Relaxed structures from a DFT study of an N vacancy near the interface of Si3N4 on the polar faces of GaN

They can include metastable forms and reference structures, such as a clean host or a free molecule. Learned potentials proposed many of the starting structures, and made any amorphous part.

A periodic cell (Ga75H21N145Si50, charge -2, net moment 1 μB), relaxed in r2SCAN:
291
Lattice="11.4786 0 0 -0.4415 11.4701 0 -0.2932 -0.2245 23.9293" pbc="T T T"
H 7.277 10.332 0.013
N 10.157 1.215 0.447
N 0.025 6.616 0.534
N 9.176 4.388 0.673
N 1.675 0.412 0.84
N 6.986 1.952 0.782
N 3.831 2.699 0.837
N 0.757 3.551 0.831
N 6.12 4.965 0.755
N 3.047 5.762 0.842
N 2.152 8.85 0.833
N 10.531 9.623 0.782
N 4.295 11.08 0.778
N 8.291 7.341 0.909
N 5.247 8.068 0.874
N 7.42 10.402 1.007
Ga 8.729 2.482 1.265
Ga 10.123 7.828 1.349
Ga 0.399 1.665 1.373
Ga 5.687 3.155 1.415
Ga 10.941 4.857 1.418
Ga 7.837 5.543 1.45
Ga 4.739 6.25 1.413
Ga 1.778 7.017 1.367
Ga 0.824 10.169 1.418
Ga 9.236 10.955 1.351
Ga 6.524 0.264 1.457
Ga 3.359 0.886 1.465
Ga 2.577 4.077 1.47
Ga 6.983 8.609 1.535
Ga 3.904 9.327 1.495
N 0.348 1.726 3.34
N 8.791 2.48 3.268
N 10.957 4.81 3.324
N 1.685 7.079 3.336
N 10.091 7.822 3.292
N 9.224 10.908 3.319
N 6.524 0.185 3.399
N 3.459 0.931 3.407
N 5.644 3.241 3.365
N 2.561 3.99 3.404
N 7.862 5.516 3.352
N 4.803 6.303 3.372
N 6.981 8.609 3.428
N 3.895 9.356 3.406
N 0.786 10.103 3.382
Ga 1.666 0.43 4.015
Ga 10.088 1.212 4.015
Ga 7.006 1.982 3.977
Ga 3.889 2.72 4.038
Ga 0.792 3.498 4.014
Ga 9.204 4.252 3.99
Ga 6.092 5.017 4.022
Ga 3.011 5.798 3.995
Ga -0.066 6.585 4.019
Ga 8.326 7.313 3.989
Ga 2.108 8.849 4.036
Ga 10.513 9.588 4.05
Ga 7.45 10.409 4.017
Ga 5.219 8.073 4.056
Ga 4.336 11.145 4.068
N 7.007 1.977 5.935
N 9.213 4.258 5.928
N 3.014 5.797 5.944
N -0.063 6.551 5.927
N 8.265 7.304 5.877
N 1.673 0.434 5.971
N 10.094 1.194 5.965
N 3.892 2.728 5.98
N 0.804 3.494 5.96
N 6.093 5.011 5.952
N 5.202 8.09 5.979
N 2.119 8.871 5.969
N 10.501 9.546 6.011
N 7.452 10.403 5.954
N 4.34 11.154 6.004
Ga 6.566 0.194 6.614
Ga 3.433 0.951 6.637
Ga 0.376 1.719 6.646
Ga 8.771 2.48 6.6
Ga 5.667 3.232 6.602
Ga 2.57 4.02 6.608
Ga 10.981 4.796 6.617
Ga 7.868 5.542 6.564
Ga 4.776 6.294 6.603
Ga 1.688 7.08 6.603
Ga 6.994 8.607 6.569
Ga 3.878 9.363 6.627
Ga 0.777 10.12 6.665
Ga 9.226 10.864 6.653
Ga 10.009 7.723 6.81
N 8.779 2.509 8.545
N 5.676 3.245 8.548
N 7.876 5.573 8.49
N 4.8 6.293 8.544
N 1.787 7.117 8.53
N 6.949 8.666 8.5
N 6.568 0.209 8.569
N 3.463 0.987 8.588
N 0.403 1.755 8.613
N 2.588 4.03 8.562
N 11.011 4.85 8.557
N 3.894 9.379 8.561
N 0.839 10.198 8.609
N 9.254 10.903 8.591
Ga 8.473 7.474 8.962
Ga 9.226 4.341 9.109
Ga 6.153 5.038 9.148
Ga -0.096 6.865 9.078
Ga 5.234 8.093 9.136
Ga 10.105 1.215 9.203
Ga 7.014 1.994 9.186
Ga 3.909 2.769 9.215
Ga 0.826 3.562 9.239
Ga 3.022 5.816 9.198
Ga 2.125 8.895 9.231
Ga 7.488 10.398 9.186
Ga 4.338 11.155 9.171
Ga 1.714 0.463 9.297
Ga 10.575 9.499 9.394
N 9.212 4.353 11.043
N -0.045 6.653 11.047
N 8.385 7.396 10.961
N 10.079 1.274 11.145
N 6.16 5.008 11.101
N 3.021 5.824 11.15
N 5.262 8.064 11.078
N 4.3 11.114 11.117
N 7.007 1.975 11.161
N 3.919 2.79 11.181
N 0.843 3.549 11.24
N 2.156 8.872 11.203
N 7.465 10.414 11.164
N 1.762 0.474 11.303
N 10.601 9.853 11.544
Ga 10.974 4.903 11.614
Ga 6.51 0.158 11.707
Ga 8.79 2.587 11.686
Ga 7.905 5.663 11.662
Ga 4.815 6.268 11.694
Ga 10.124 7.969 11.682
Ga 7.041 8.59 11.659
Ga 3.947 9.296 11.742
Ga 3.535 0.999 11.833
Ga 5.699 3.251 11.767
Ga 1.675 7.08 11.796
Ga 0.364 1.739 11.854
Ga 2.607 4.08 11.914
Ga 9.157 11.038 11.913
Ga 0.95 10.153 12.07
H 0.212 1.572 13.397
N 6.103 -0.036 13.536
H 3.944 1.194 13.475
N 8.94 2.955 13.552
N 10.802 5.199 13.573
N 8.085 5.779 13.606
N 5.012 6.106 13.6
N 10.003 7.806 13.617
N 6.997 8.279 13.572
N 1.412 7.137 13.741
N 2.953 4.27 13.801
N 4.075 8.675 13.751
N 5.583 3.158 13.852
N 9.004 0.023 13.969
H -0.006 4.531 13.972
N 1.627 9.83 14.005
H 6.552 3.389 14.098
Si 9.154 4.58 14.056
Si 8.415 7.417 14.121
H 4.28 9.616 14.122
Si -0.214 6.837 14.242
Si 5.512 7.611 14.177
Si 4.563 4.649 14.342
H 0.438 2.663 14.439
Si 5.517 1.309 14.505
Si 2.403 8.332 14.483
H 9.307 10.983 14.489
Si 6.941 11.192 14.627
Si 8.799 1.726 14.716
N 0.551 3.387 15.158
N 7.203 1.387 15.265
Si 2.174 3.895 15.26
Si 0.903 10.59 15.272
N 1.508 0.801 15.516
N 9.204 4.338 15.732
N 10.673 10.631 15.69
N 3.363 2.721 15.847
N 8.473 7.856 15.846
N 4.63 0.426 15.9
N 10.074 1.836 15.921
N 5.701 7.64 15.899
N 6.583 10.17 15.928
N -0.381 6.784 16.01
N 4.709 4.818 16.083
Si 10.605 3.458 16.16
N 2.809 8.026 16.182
Si -0.121 0.799 16.276
Si 3.012 1.159 16.282
H 9.055 5.133 16.338
N 1.954 5.24 16.402
Si 7.043 8.582 16.428
Si 9.808 7.578 16.883
Si 4.384 7.913 16.898
N 1.294 10.027 16.922
Si 5.26 10.851 16.907
H 6.394 2.02 17.029
Si 4.537 3.324 16.968
Si 0.499 5.745 17.142
Si 3.453 5.378 17.197
Si -0.362 10.193 17.308
N 4.255 9.559 17.542
N 11.065 4.2 17.607
Si 2.517 9.149 17.603
N 5.691 2.336 17.707
H 6.81 6.034 17.827
N 2.588 1.338 17.932
N 10.305 8.905 17.942
N -0.154 0.311 18.009
N 9.396 6.43 18.082
N 4.075 6.679 18.101
N 7.089 8.753 18.148
N 6.855 0.106 18.17
N 3.5 3.985 18.195
H 2.033 0.601 18.338
H 8.751 2.122 18.627
N 0.605 6.732 18.589
Si 7.926 5.98 18.782
Si 2.668 2.719 18.931
Si 7.37 10.345 18.875
Si 10.057 3.873 19.041
Si 5.917 1.26 19.139
N 9.633 2.192 19.128
N 8.349 4.414 19.325
N 2.111 8.828 19.342
Si 10.356 0.672 19.423
Si 10.564 6.498 19.365
N 8.975 10.656 19.508
Si 10.108 9.28 19.642
Si 6.501 8.111 19.711
Si 4.277 6.26 19.82
N 4.974 -0.076 19.947
Si 1.603 7.249 19.943
N 1.289 3.011 19.958
N 3.799 2.29 20.126
N 10.921 4.962 20.07
N 5.425 4.886 20.164
N 7.496 6.845 20.238
N 2.565 5.842 20.271
N 9.899 7.754 20.317
N 4.895 7.907 20.273
N 6.635 9.74 20.312
N 6.394 2.461 20.357
Si 7.11 4.025 20.428
N 2.14 0.301 20.508
Si 1.115 4.635 20.609
N -0.029 9.872 20.598
Si 1.718 10.045 20.583
Si 3.773 0.727 20.793
Si 4.891 3.352 20.752
Si 4.778 9.725 20.8
N 10.986 0.917 21.137
Si 1.126 1.581 21.051
H -0.388 10.688 21.111
Si 8.692 7.352 21.465
H 0.163 8.213 21.523
N 0.702 7.348 21.562
N 3.137 9.861 21.675
Si 7.256 10.078 21.913
N 8.36 0.267 22.149
N 7.359 4.284 22.165
N 0.766 4.81 22.316
N 8.2 8.729 22.309
N 4.512 3.62 22.409
N 9.541 6.006 22.354
N 5.526 10.135 22.399
H 7.566 0.798 22.529
N 4.076 0.924 22.469
Si 9.801 1.238 22.513
N 1.673 2.284 22.532
N 10.118 3.014 22.515
H 5.495 6.1 22.554
Si -0.168 6.22 22.652
Si 8.964 4.375 22.834
Si 5.781 4.704 22.942
Si 3.425 2.389 23.048
Si 0.377 3.333 23.043
Si 4.048 10.814 22.962
H 1.908 8.636 23.741
H 10.174 9.398 23.691
H 7.948 7.265 23.828
H 4.978 7.894 23.784

A periodic cell (Ga75H21N145Si50, charge -1), relaxed in r2SCAN:
291
Lattice="11.4786 0 0 -0.4415 11.4701 0 -0.2932 -0.2245 23.9293" pbc="T T T"
H 7.23 10.273 0.022
N 10.163 1.238 0.435
N 0.037 6.637 0.545
N 9.186 4.415 0.691
N 1.693 0.442 0.823
N 6.995 1.968 0.788
N 3.842 2.722 0.839
N 0.764 3.578 0.838
N 6.138 4.987 0.771
N 2.178 8.857 0.831
N 10.545 9.642 0.776
N 4.306 11.093 0.781
N 3.06 5.787 0.864
N 8.311 7.362 0.93
N 5.277 8.082 0.905
N 7.416 10.399 1.006
Ga 8.738 2.507 1.255
Ga 9.231 10.978 1.305
Ga 6.535 0.276 1.449
Ga 0.409 1.685 1.354
Ga 5.697 3.175 1.414
Ga 10.954 4.887 1.433
Ga 4.753 6.268 1.428
Ga 1.784 7.034 1.382
Ga 10.141 7.849 1.354
Ga 0.853 10.191 1.376
Ga 3.377 0.907 1.455
Ga 2.588 4.096 1.47
Ga 7.851 5.573 1.477
Ga 3.926 9.34 1.5
Ga 7.01 8.613 1.583
N 0.362 1.754 3.323
N 8.796 2.517 3.262
N 10.115 7.866 3.308
N 0.837 10.135 3.341
N 9.218 10.956 3.275
N 6.538 0.2 3.398
N 3.485 0.956 3.398
N 5.661 3.268 3.368
N 2.575 4.013 3.408
N 10.97 4.854 3.352
N 7.881 5.572 3.396
N 4.812 6.325 3.393
N 1.684 7.093 3.365
N 3.922 9.364 3.416
N 7.02 8.61 3.483
Ga 1.69 0.463 3.982
Ga 10.097 1.251 3.982
Ga 7.015 2 3.967
Ga 3.906 2.743 4.032
Ga 0.806 3.521 4
Ga 9.211 4.277 3.991
Ga 6.104 5.039 4.029
Ga 3.019 5.817 4.004
Ga 2.129 8.866 4.027
Ga 10.543 9.673 3.955
Ga 7.463 10.432 4.013
Ga -0.066 6.629 4.059
Ga 8.386 7.351 4.066
Ga 5.244 8.086 4.079
Ga 4.349 11.161 4.062
N 1.705 0.486 5.941
N 10.098 1.253 5.936
N 7.005 1.983 5.932
N 0.81 3.524 5.945
N 9.208 4.277 5.93
N 10.553 9.719 5.882
N 3.905 2.753 5.976
N 6.109 5.038 5.961
N 3.006 5.818 5.964
N -0.102 6.617 6.013
N 8.402 7.359 6.014
N 5.251 8.093 6.009
N 2.14 8.872 5.969
N 7.459 10.411 5.957
N 4.345 11.156 6.001
Ga 6.565 0.198 6.607
Ga 3.457 0.973 6.628
Ga 0.386 1.742 6.622
Ga 8.76 2.497 6.59
Ga 5.676 3.245 6.6
Ga 2.573 4.028 6.609
Ga 10.969 4.79 6.605
Ga 7.885 5.555 6.582
Ga 4.776 6.299 6.615
Ga 1.68 7.093 6.63
Ga 7.041 8.613 6.614
Ga 3.905 9.361 6.624
Ga 0.837 10.179 6.601
Ga 9.22 10.943 6.588
Ga 10.146 8.001 6.775
N 8.739 2.46 8.536
N 5.65 3.195 8.547
N 10.98 4.658 8.533
N 7.796 5.447 8.495
N 7.114 8.537 8.548
N 9.204 10.961 8.537
N 6.551 0.144 8.564
N 3.466 0.962 8.579
N 0.405 1.701 8.592
N 2.574 4.009 8.564
N 4.739 6.273 8.558
N 1.566 7.07 8.562
N 3.913 9.31 8.561
N 0.899 10.195 8.559
Ga 10.563 9.628 9.037
Ga 9.177 4.254 9.121
Ga -0.352 6.543 9.124
Ga 8.548 7.153 9.121
Ga 5.294 8.046 9.138
Ga 10.095 1.231 9.192
Ga 6.986 1.94 9.187
Ga 3.892 2.739 9.222
Ga 0.838 3.48 9.245
Ga 6.074 4.98 9.162
Ga 2.934 5.812 9.199
Ga 2.109 8.828 9.209
Ga 7.481 10.347 9.173
Ga 4.317 11.11 9.172
Ga 1.729 0.446 9.29
N 8.349 7.363 11.045
N 10.07 1.242 11.135
N 9.185 4.322 11.053
N 6.126 4.972 11.116
N 2.99 5.798 11.146
N -0.079 6.631 11.056
N 5.251 8.034 11.076
N 7.438 10.38 11.146
N 4.278 11.081 11.113
N 6.988 1.943 11.16
N 3.89 2.751 11.182
N 0.823 3.52 11.248
N 2.144 8.825 11.171
N 1.727 0.433 11.282
N 10.567 9.732 11.265
Ga 10.947 4.862 11.642
Ga 6.485 0.132 11.708
Ga 8.769 2.548 11.701
Ga 7.865 5.611 11.711
Ga 4.785 6.243 11.698
Ga 10.092 7.91 11.723
Ga 7.008 8.572 11.684
Ga 3.929 9.265 11.731
Ga 5.667 3.207 11.776
Ga 1.653 7.049 11.794
Ga 9.155 10.973 11.806
Ga 3.502 0.956 11.862
Ga 0.35 1.708 11.863
Ga 2.594 4.05 11.923
Ga 0.912 10.096 11.973
H 0.201 1.528 13.402
N 6.098 -0.037 13.54
H 3.843 1.134 13.459
N 8.938 2.943 13.556
N 10.786 5.195 13.584
N 8.075 5.769 13.635
N 5.004 6.095 13.6
N 9.994 7.822 13.632
N 6.981 8.277 13.589
N 1.396 7.121 13.733
N 4.056 8.669 13.737
N 2.946 4.264 13.801
N 9.013 -0.006 13.94
N 5.573 3.128 13.862
H -0.019 4.533 13.996
N 1.571 9.81 13.958
H 6.545 3.369 14.092
Si 9.143 4.565 14.079
Si 8.398 7.415 14.14
H 4.262 9.611 14.105
Si 5.494 7.603 14.185
Si 4.554 4.64 14.349
Si -0.223 6.834 14.256
H 0.437 2.657 14.448
Si 5.564 1.303 14.544
Si 2.38 8.33 14.47
H 9.316 10.959 14.468
Si 6.953 11.164 14.614
Si 8.819 1.699 14.709
N 0.546 3.389 15.157
Si 0.894 10.589 15.247
N 7.23 1.363 15.267
Si 2.17 3.894 15.266
N 1.515 0.797 15.506
N 9.198 4.324 15.75
N 10.669 10.634 15.679
N 4.642 0.438 15.902
N 10.083 1.828 15.914
N 3.36 2.725 15.852
N 5.691 7.638 15.902
N 8.466 7.85 15.855
N 6.585 10.164 15.929
N -0.388 6.782 16.014
N 4.707 4.82 16.085
Si 10.605 3.451 16.172
N 2.801 8.033 16.167
Si -0.111 0.797 16.274
Si 3.014 1.163 16.281
H 9.046 5.12 16.354
N 1.951 5.244 16.4
Si 7.035 8.578 16.437
Si 9.804 7.579 16.893
Si 4.372 7.917 16.895
N 1.29 10.025 16.898
Si 5.266 10.853 16.912
H 6.407 2.036 17.046
Si 4.535 3.328 16.976
Si 0.498 5.746 17.149
Si 3.449 5.383 17.199
Si -0.362 10.192 17.297
N 4.248 9.565 17.533
N 11.068 4.202 17.613
Si 2.511 9.158 17.598
N 5.693 2.346 17.714
H 6.809 6.04 17.841
N 2.591 1.342 17.933
N 10.305 8.909 17.941
N -0.147 0.31 18.003
N 9.396 6.432 18.09
N 4.064 6.688 18.099
N 6.855 0.111 18.171
N 3.499 3.992 18.198
N 7.087 8.758 18.153
H 2.04 0.604 18.344
H 8.752 2.131 18.63
N 0.606 6.739 18.589
Si 7.927 5.987 18.796
Si 2.67 2.724 18.936
Si 7.372 10.352 18.877
Si 5.919 1.268 19.146
N 9.64 2.199 19.122
Si 10.061 3.881 19.051
N 8.354 4.421 19.337
N 2.107 8.844 19.337
Si 10.363 0.679 19.418
Si 10.566 6.507 19.371
N 8.979 10.665 19.505
Si 10.111 9.291 19.642
Si 6.503 8.12 19.72
Si 4.277 6.271 19.822
Si 1.605 7.263 19.942
N 4.977 -0.066 19.952
N 1.293 3.023 19.962
N 3.804 2.301 20.131
N 10.925 4.972 20.076
N 5.429 4.898 20.167
N 2.566 5.855 20.273
N 7.5 6.857 20.25
N 9.902 7.766 20.319
N 4.895 7.918 20.273
N 6.64 9.75 20.317
N 6.397 2.47 20.366
Si 7.116 4.033 20.44
N 2.142 0.316 20.514
Si 1.122 4.649 20.612
N -0.028 9.886 20.599
Si 1.719 10.06 20.584
Si 3.776 0.739 20.799
Si 4.895 3.366 20.757
Si 4.782 9.735 20.803
N 10.988 0.936 21.136
Si 1.129 1.597 21.056
H -0.388 10.699 21.114
Si 8.697 7.371 21.473
H 0.167 8.231 21.522
N 0.707 7.367 21.564
N 3.14 9.875 21.676
Si 7.262 10.096 21.917
N 8.363 0.287 22.147
N 7.366 4.299 22.178
N 0.775 4.831 22.321
N 8.208 8.748 22.318
N 4.522 3.636 22.417
N 9.549 6.028 22.366
N 5.531 10.146 22.403
H 7.566 0.82 22.516
N 4.079 0.938 22.475
Si 9.804 1.262 22.502
N 1.676 2.305 22.537
N 10.122 3.038 22.521
H 5.5 6.119 22.566
Si -0.159 6.24 22.656
Si 8.971 4.399 22.845
Si 3.43 2.407 23.049
Si 0.382 3.357 23.047
Si 5.791 4.723 22.952
Si 4.053 10.826 22.962
H 1.948 8.617 23.739
H 10.18 9.397 23.684
H 7.958 7.291 23.849
H 5.029 7.911 23.815

A periodic cell (Ga75H21N145Si50, net moment 1 μB), relaxed in r2SCAN:
291
Lattice="11.4786 0 0 -0.4415 11.4701 0 -0.2932 -0.2245 23.9293" pbc="T T T"
H 7.269 10.305 0.024
N 10.157 1.219 0.45
N 0.027 6.618 0.544
N 9.178 4.391 0.684
N 6.989 1.954 0.797
N 3.833 2.702 0.839
N 0.758 3.554 0.836
N 6.124 4.969 0.762
N 2.157 8.849 0.839
N 10.534 9.624 0.789
N 4.298 11.081 0.781
N 1.679 0.416 0.851
N 3.05 5.766 0.864
N 8.296 7.343 0.924
N 5.256 8.07 0.889
N 7.42 10.397 1.017
Ga 8.735 2.484 1.252
Ga 10.128 7.828 1.345
Ga 9.235 10.959 1.335
Ga 6.525 0.262 1.448
Ga 0.399 1.668 1.363
Ga 5.686 3.159 1.407
Ga 10.945 4.861 1.416
Ga 4.746 6.252 1.411
Ga 1.777 7.019 1.366
Ga 0.83 10.17 1.405
Ga 3.366 0.889 1.457
Ga 2.578 4.075 1.465
Ga 7.839 5.545 1.454
Ga 3.909 9.329 1.493
Ga 6.991 8.607 1.55
N 0.35 1.726 3.341
N 8.794 2.481 3.271
N 10.961 4.815 3.336
N 10.096 7.826 3.307
N 9.224 10.911 3.318
N 6.529 0.181 3.402
N 3.465 0.932 3.409
N 5.646 3.243 3.367
N 2.564 3.99 3.408
N 7.866 5.525 3.371
N 4.807 6.305 3.381
N 1.685 7.079 3.352
N 3.901 9.353 3.412
N 0.795 10.105 3.383
N 6.993 8.602 3.455
Ga 1.672 0.434 3.998
Ga 10.09 1.215 4.002
Ga 7.007 1.981 3.96
Ga 3.893 2.72 4.028
Ga 0.797 3.494 3.999
Ga 9.205 4.247 3.977
Ga 6.091 5.014 4.014
Ga 3.016 5.796 3.981
Ga -0.062 6.585 4.009
Ga 8.338 7.314 3.995
Ga 2.115 8.851 4.028
Ga 10.519 9.605 4.015
Ga 7.453 10.414 4.01
Ga 5.222 8.072 4.054
Ga 4.339 11.146 4.059
N 7.004 1.972 5.931
N 9.21 4.251 5.928
N 3.011 5.798 5.947
N 8.304 7.308 5.925
N 1.676 0.434 5.97
N 10.095 1.191 5.966
N 3.892 2.729 5.978
N 0.805 3.492 5.955
N 6.095 5.013 5.954
N -0.07 6.553 5.952
N 5.219 8.087 5.989
N 2.125 8.869 5.975
N 10.511 9.561 6.003
N 7.458 10.401 5.962
N 4.341 11.15 6.002
Ga 7.865 5.521 6.549
Ga 6.562 0.194 6.602
Ga 3.439 0.952 6.625
Ga 0.378 1.716 6.634
Ga 8.763 2.467 6.585
Ga 5.665 3.227 6.59
Ga 2.571 4.015 6.598
Ga 10.974 4.767 6.589
Ga 4.775 6.291 6.594
Ga 1.7 7.08 6.585
Ga 7 8.612 6.561
Ga 3.89 9.363 6.615
Ga 0.795 10.129 6.646
Ga 9.223 10.876 6.637
Ga 10.05 7.762 6.672
N 8.765 2.485 8.536
N 5.67 3.236 8.541
N 10.985 4.813 8.54
N 7.869 5.548 8.484
N 4.774 6.295 8.541
N 1.673 7.117 8.528
N 7.047 8.619 8.506
N 6.564 0.184 8.564
N 3.46 0.976 8.58
N 0.395 1.743 8.607
N 2.576 4.031 8.556
N 3.909 9.354 8.555
N 0.838 10.178 8.61
N 9.248 10.893 8.594
Ga 8.426 7.343 9.037
Ga 9.202 4.294 9.115
Ga -0.133 6.68 9.097
Ga 5.261 8.079 9.133
Ga 10.098 1.225 9.208
Ga 6.997 1.976 9.188
Ga 3.901 2.763 9.216
Ga 0.832 3.536 9.244
Ga 6.119 5.021 9.151
Ga 2.988 5.818 9.194
Ga 2.138 8.878 9.233
Ga 7.475 10.395 9.199
Ga 4.33 11.144 9.176
Ga 1.724 0.469 9.3
Ga 10.595 9.692 9.414
N 9.203 4.351 11.037
N -0.073 6.668 11.026
N 8.392 7.399 10.972
N 10.071 1.265 11.144
N 6.151 5.005 11.098
N 3.003 5.826 11.137
N 5.266 8.058 11.066
N 4.29 11.107 11.113
N 6.999 1.972 11.155
N 3.907 2.784 11.171
N 0.832 3.553 11.236
N 2.154 8.862 11.188
N 7.454 10.409 11.165
N 1.744 0.463 11.285
N 10.587 9.828 11.454
Ga 10.96 4.894 11.632
Ga 6.492 0.162 11.714
Ga 8.778 2.581 11.694
Ga 7.891 5.647 11.684
Ga 4.802 6.265 11.696
Ga 10.112 7.956 11.727
Ga 7.027 8.594 11.676
Ga 3.949 9.293 11.746
Ga 5.682 3.239 11.774
Ga 1.67 7.079 11.799
Ga 3.517 0.992 11.859
Ga 0.359 1.735 11.858
Ga 2.605 4.075 11.921
Ga 9.134 11.041 11.929
Ga 0.961 10.146 12.064
H 0.211 1.547 13.395
N 6.107 -0.012 13.543
H 3.84 1.156 13.451
N 8.946 2.958 13.547
N 10.802 5.209 13.569
N 8.091 5.784 13.604
N 5.014 6.106 13.592
N 10.002 7.822 13.626
N 6.995 8.277 13.568
N 1.403 7.141 13.726
N 4.071 8.682 13.736
N 2.952 4.279 13.796
N 5.583 3.147 13.855
N 9.023 0.009 13.951
H -0.006 4.541 13.981
N 1.601 9.829 13.98
H 6.553 3.39 14.09
Si 9.156 4.582 14.065
Si 8.409 7.422 14.138
H 4.276 9.619 14.119
Si 5.506 7.612 14.181
Si 4.56 4.652 14.349
Si -0.213 6.842 14.258
H 0.443 2.664 14.444
Si 2.397 8.337 14.479
H 9.322 10.98 14.498
Si 5.57 1.325 14.552
Si 6.955 11.185 14.625
Si 8.823 1.728 14.716
N 0.55 3.403 15.145
N 7.238 1.383 15.273
Si 2.175 3.903 15.262
Si 0.9 10.598 15.264
N 1.515 0.806 15.508
N 9.208 4.339 15.733
N 10.671 10.64 15.68
N 3.368 2.732 15.84
N 8.471 7.856 15.849
N 4.648 0.446 15.898
N 10.09 1.84 15.911
N 5.699 7.647 15.895
N 6.59 10.171 15.924
N -0.383 6.787 16.01
N 4.71 4.827 16.082
Si 10.613 3.463 16.165
N 2.809 8.034 16.166
Si -0.11 0.803 16.282
Si 3.018 1.171 16.278
H 9.046 5.125 16.349
N 1.954 5.25 16.395
Si 7.042 8.585 16.438
Si 9.806 7.58 16.893
Si 4.381 7.919 16.895
N 1.29 10.024 16.904
Si 5.267 10.857 16.914
Si 4.539 3.333 16.974
H 6.415 2.044 17.054
Si 0.501 5.748 17.149
Si 3.449 5.386 17.199
Si -0.365 10.193 17.302
N 4.251 9.567 17.529
N 11.071 4.205 17.609
Si 2.514 9.157 17.602
N 5.693 2.348 17.714
H 6.81 6.036 17.831
N 2.592 1.345 17.926
N 10.302 8.909 17.94
N -0.149 0.312 18.005
N 9.397 6.428 18.083
N 4.069 6.689 18.097
N 6.854 0.111 18.171
N 3.497 3.992 18.193
N 7.087 8.758 18.151
H 2.047 0.603 18.338
N 0.605 6.739 18.587
H 8.74 2.129 18.656
Si 7.926 5.982 18.789
Si 2.671 2.723 18.934
Si 7.371 10.351 18.88
Si 10.06 3.877 19.048
Si 5.913 1.265 19.147
N 9.64 2.196 19.124
N 8.353 4.417 19.331
N 2.11 8.837 19.337
Si 10.359 0.675 19.421
Si 10.565 6.502 19.369
N 8.977 10.661 19.505
Si 10.109 9.285 19.644
Si 6.501 8.115 19.717
Si 4.277 6.266 19.823
Si 1.605 7.256 19.942
N 4.977 -0.076 19.951
N 1.295 3.016 19.963
N 3.809 2.291 20.122
N 10.926 4.967 20.074
N 5.426 4.891 20.167
N 7.497 6.849 20.244
N 2.565 5.848 20.27
N 9.898 7.759 20.318
N 4.894 7.913 20.272
N 6.639 9.743 20.317
N 6.399 2.464 20.365
Si 7.114 4.028 20.433
N 2.142 0.307 20.507
Si 1.122 4.641 20.611
N -0.028 9.877 20.597
Si 1.718 10.052 20.583
Si 3.775 0.73 20.795
Si 4.894 3.357 20.755
Si 4.779 9.725 20.803
N 10.987 0.923 21.137
Si 1.129 1.586 21.052
H -0.388 10.691 21.113
Si 8.692 7.359 21.47
H 0.163 8.22 21.523
N 0.703 7.355 21.564
N 3.136 9.864 21.677
Si 7.257 10.081 21.917
N 8.362 0.272 22.149
N 7.361 4.29 22.173
N 0.771 4.816 22.321
N 8.202 8.733 22.321
N 4.514 3.625 22.414
N 9.544 6.013 22.363
N 5.528 10.135 22.406
H 7.562 0.811 22.504
N 4.076 0.927 22.473
Si 9.802 1.244 22.502
N 1.673 2.287 22.538
N 10.119 3.019 22.522
H 5.494 6.11 22.565
Si -0.165 6.225 22.649
Si 8.966 4.382 22.836
Si 5.783 4.711 22.942
Si 3.425 2.393 23.046
Si 0.378 3.338 23.043
Si 4.049 10.815 22.96
H 1.914 8.63 23.746
H 10.173 9.392 23.697
H 7.95 7.27 23.842
H 4.998 7.901 23.799
